Relaxed structures from a DFT study of the aqueous equilibrium [CuF3(H2O)3]⁻ + F⁻ ⇌ [CuF4(H2O)]²⁻ + 2 H2O

They can include metastable forms and fragments. Learned potentials proposed many of the starting structures.

A dissolved species (1 Cu and 4 F atoms, charge -2, doublet), relaxed in B3LYP-D4 in a continuum of water:
5
pbc="F F F"
Cu 0.001 0 -0.001
F -0.428 1.72 -0.737
F 1.179 0.828 1.266
F -1.179 -0.828 -1.266
F 0.426 -1.72 0.738

A dissolved species with 12 outer waters (1 Cu, 4 F, 24 H and 12 O atoms, charge -2, doublet), relaxed in B3LYP-D4 in a continuum of water:
41
pbc="F F F"
Cu 0.454 -0.393 -0.45
F -0.012 1.042 -1.693
F 0.875 0.932 0.904
F 0.322 -1.696 -1.884
F 1.355 -1.717 0.663
O 2.283 3.048 0.192
H 1.795 2.243 0.5
H 2.327 2.922 -0.783
O 1.958 -4.256 0.358
H 1.932 -4.639 1.247
H 1.782 -3.289 0.49
O 1.467 -0.978 -4.154
H 1.03 -1.261 -3.313
H 1.477 -1.773 -4.706
O -0.057 -2.041 2.897
H -0.369 -1.122 3.062
H 0.527 -1.936 2.107
O -0.521 -4.054 -0.952
H 0.309 -4.339 -0.511
H -0.268 -3.183 -1.345
O 2.074 2.402 -2.519
H 1.265 1.881 -2.276
H 1.753 3.117 -3.088
O -1.777 -0.708 0.039
H -2.184 -0.001 0.586
H -1.957 -1.556 0.505
O -1.995 -3.197 1.254
H -1.471 -3.571 0.505
H -1.326 -2.892 1.911
O -0.639 0.711 3.061
H -1.499 0.974 2.674
H -0.02 0.822 2.298
O -1.586 2.901 -0.59
H -0.978 3.588 -0.229
H -0.995 2.222 -0.999
O 0.188 4.756 0.482
H 1.008 4.203 0.377
H 0.33 5.527 -0.089
O -2.763 1.52 1.394
H -2.377 2.104 0.683
H -3.716 1.689 1.397

A dissolved species with 12 outer waters (1 Cu, 4 F, 24 H and 12 O atoms, charge -2, doublet), relaxed in B3LYP-D4 in a continuum of water:
41
pbc="F F F"
Cu 0.262 -0.208 0.126
F 1.114 1.082 -1.11
F 1.567 0.265 1.487
F -1.045 -0.698 -1.216
F -0.552 -1.507 1.342
O 0.843 -2.933 3.079
H 0.59 -3.85 2.897
H 0.3 -2.391 2.452
O -1.283 1.642 0.893
H -0.617 2.163 1.4
H -1.367 2.098 0.026
O 2.216 3.362 -0.239
H 1.858 2.508 -0.58
H 1.825 4.039 -0.811
O 1.285 0.648 -3.739
H 1.284 0.799 -2.763
H 1.692 1.443 -4.113
O -0.989 2.726 -1.679
H -0.146 2.25 -1.519
H -1.413 2.154 -2.354
O 3.084 -1.886 1.74
H 2.444 -2.418 2.261
H 2.631 -1.009 1.695
O -1.55 0.576 -3.477
H -1.427 0.062 -2.641
H -0.629 0.654 -3.802
O -0.487 -3.701 -0.164
H -0.629 -2.923 0.43
H -0.288 -4.437 0.433
O 1.779 -2.076 -0.77
H 1.098 -2.772 -0.664
H 2.325 -2.142 0.044
O 0.934 2.729 2.188
H 1.354 3.174 1.42
H 1.231 1.794 2.065
O -3.536 0.531 1.928
H -2.708 0.978 1.621
H -3.267 0.016 2.704
O -3.548 -1.14 -0.368
H -2.62 -0.998 -0.668
H -3.614 -0.602 0.45

A dissolved species with 12 outer waters (1 Cu, 4 F, 28 H and 14 O atoms, charge -2, doublet), relaxed in B3LYP-D4 in a continuum of water:
47
pbc="F F F"
Cu 0.284 -0.348 0.429
F 2.157 -0.2 -0.109
F 0.654 0.786 1.976
F -1.583 -0.553 0.958
F -0.047 -1.498 -1.112
O 0.834 -2.377 1.92
O -0.325 1.761 -0.828
H 0.666 -3.065 1.242
H 1.807 -2.253 1.92
H -0.754 2.231 -0.078
H -1.021 1.612 -1.51
O 3.524 -1.575 1.648
H 3.102 -1.03 0.934
H 4.095 -2.205 1.185
O 0.219 -3.977 -0.32
H 0.061 -3.074 -0.701
H -0.659 -4.381 -0.253
O -0.41 -0.826 -3.631
H -0.238 -1.1 -2.695
H 0.46 -0.497 -3.963
O 1.594 3.388 -1.857
H 0.847 2.841 -1.497
H 1.252 3.768 -2.68
O -0.999 2.85 1.646
H -0.316 2.166 1.851
H -1.818 2.434 1.981
O -2.858 0.958 2.655
H -2.436 0.348 1.992
H -3.805 0.757 2.641
O -2.077 1.109 -2.848
H -2.349 1.723 -3.546
H -1.473 0.438 -3.275
O -3.492 -0.369 -0.911
H -2.773 -0.452 -0.243
H -3.093 0.167 -1.627
O 3.112 1.086 -2.208
H 2.659 1.958 -2.137
H 2.762 0.576 -1.435
O -0.616 0.324 4.257
H -0.07 0.441 3.44
H -1.519 0.527 3.937
O 2.069 0.061 -4.49
H 2 0.809 -5.102
H 2.471 0.443 -3.663
O -0.531 -2.26 5.171
H -0.567 -1.327 4.839
H -0.802 -2.198 6.098

A dissolved species with 12 outer waters (1 Cu, 4 F, 28 H and 14 O atoms, charge -2, doublet), relaxed in B3LYP-D4 in a continuum of water:
47
pbc="F F F"
Cu 0.554 -0.902 -0.329
F 2.376 -0.39 -0.733
F 0.633 0.135 1.324
F -1.352 -1.229 -0.024
F 0.38 -1.616 -2.123
O 1.136 -2.933 0.687
O -2.236 2.553 -0.63
H 0.989 -3.566 -0.049
H 2.107 -2.838 0.784
H -1.91 2.329 0.275
H -2.636 1.717 -0.96
O 3.751 -1.89 1.008
H 3.373 -1.289 0.324
H 3.406 -1.516 1.849
O -3.022 0.062 -1.626
H -2.449 -0.475 -1.025
H -3.908 -0.327 -1.568
O 2.18 2.403 1.213
H 1.68 1.563 1.297
H 2.295 2.486 0.236
O -1.028 0.073 -3.6
H -0.465 -0.579 -3.114
H -1.861 0.07 -3.083
O -0.176 2.492 -2.498
H -0.426 1.652 -2.952
H -0.856 2.582 -1.788
O 0.224 -4.242 -1.646
H -0.669 -4.245 -1.235
H 0.308 -3.312 -1.966
O -2.873 -0.449 2.096
H -2.313 -0.779 1.361
H -2.535 0.454 2.237
O -1.285 1.921 1.887
H -0.578 1.262 1.693
H -0.798 2.74 2.136
O 0.361 4.126 2.265
H 0.638 4.325 3.172
H 1.092 3.57 1.887
O 2.379 2.152 -1.536
H 1.461 2.292 -1.877
H 2.415 1.189 -1.322
O 2.33 -0.799 3.169
H 1.668 -0.439 2.533
H 2.724 -0.019 3.587
O -2.187 -3.762 -0.296
H -2.982 -3.734 -0.849
H -1.916 -2.818 -0.192
